Relaxed structures: SnSe on PtSSe

In the stack, the two sheets are strained by up to about 3% to share a cell.

The stack (Pt20S20Se44Sn24), relaxed in r2SCAN+rVV10:
108
Lattice="12.5074 0 0 0 17.9879 0 0 0 22.7468" pbc="T T F"
S 10.439 -0.001 6.982
S 1.052 1.805 6.996
S 7.294 1.798 7.001
S 4.167 3.591 7.004
S 10.43 3.593 6.999
S 1.044 5.399 7.007
S 7.303 5.384 6.989
S 4.174 7.19 6.99
S 10.42 7.191 7.006
S 1.037 8.991 7.008
S 7.306 8.994 6.975
S 4.174 10.798 6.994
S 10.422 10.799 7.007
S 1.046 12.583 7.006
S 7.302 12.6 6.994
S 4.164 14.39 7.005
S 10.433 14.39 6.995
S 1.053 16.184 6.993
S 7.293 16.191 7
S 4.155 17.986 7.004
Pt 0.009 -0.001 8.213
Pt 6.242 -0.001 8.225
Pt 3.124 1.798 8.235
Pt 9.386 1.795 8.214
Pt 0.005 3.597 8.227
Pt 6.252 3.592 8.225
Pt 3.126 5.396 8.228
Pt 9.378 5.39 8.226
Pt 6.265 7.192 8.202
Pt 12.505 7.193 8.235
Pt 3.129 8.992 8.217
Pt 9.377 8.994 8.222
Pt 6.261 10.797 8.208
Pt 12.504 10.79 8.235
Pt 3.128 12.588 8.231
Pt 9.384 12.596 8.227
Pt 0.005 14.388 8.223
Pt 6.247 14.394 8.226
Pt 3.125 16.187 8.234
Pt 9.39 16.191 8.209
Se 5.201 1.797 9.59
Se 11.473 1.787 9.572
Se 2.083 3.603 9.595
Se 8.335 3.585 9.58
Se 5.217 5.407 9.569
Se 11.458 5.386 9.586
Se 2.083 7.2 9.58
Se 8.334 7.193 9.581
Se 5.226 8.992 9.555
Se 11.449 8.992 9.59
Se 2.083 10.782 9.58
Se 8.335 10.795 9.579
Se 5.215 12.582 9.583
Se 11.463 12.601 9.591
Se 2.082 14.383 9.59
Se 8.336 14.405 9.568
Se 5.199 16.188 9.594
Se 11.475 16.196 9.571
Se 2.08 17.986 9.593
Se 8.332 17.985 9.558
Sn 0.297 0.356 12.815
Sn 4.481 0.354 12.806
Sn 0.311 4.852 12.82
Sn 8.65 4.875 12.837
Sn 8.642 9.35 12.807
Sn 0.329 9.351 12.824
Sn 0.312 13.848 12.82
Sn 4.468 13.863 12.831
Sn 8.662 0.35 12.896
Sn 4.47 4.822 12.852
Sn 4.456 9.343 12.878
Sn 8.652 13.816 12.863
Se 6.57 2.248 13.04
Se 6.53 6.742 13.036
Se 10.75 6.76 13.045
Se 6.547 11.231 13.037
Se 10.741 11.217 13.039
Se 6.589 15.729 13.039
Se 2.393 2.22 13.052
Se 10.725 2.273 13.079
Se 2.407 6.726 13.088
Se 2.395 11.277 13.092
Se 10.714 15.724 13.074
Se 2.382 15.757 13.056
Se 0.313 4.48 15.505
Se 4.478 4.472 15.546
Se 8.642 4.489 15.52
Se 0.317 8.977 15.507
Se 8.644 8.976 15.501
Se 0.303 13.476 15.503
Se 4.485 13.48 15.513
Se 0.3 17.971 15.5
Se 4.488 17.967 15.496
Se 4.474 8.979 15.564
Se 8.647 13.464 15.558
Se 8.645 17.973 15.584
Sn 2.392 2.599 15.745
Sn 6.57 2.598 15.735
Sn 6.563 7.097 15.732
Sn 10.737 7.102 15.735
Sn 6.564 11.593 15.733
Sn 10.736 11.59 15.737
Sn 2.391 16.1 15.742
Sn 6.572 16.089 15.736
Sn 10.731 2.606 15.758
Sn 2.397 7.093 15.77
Sn 2.394 11.601 15.768
Sn 10.73 16.085 15.759
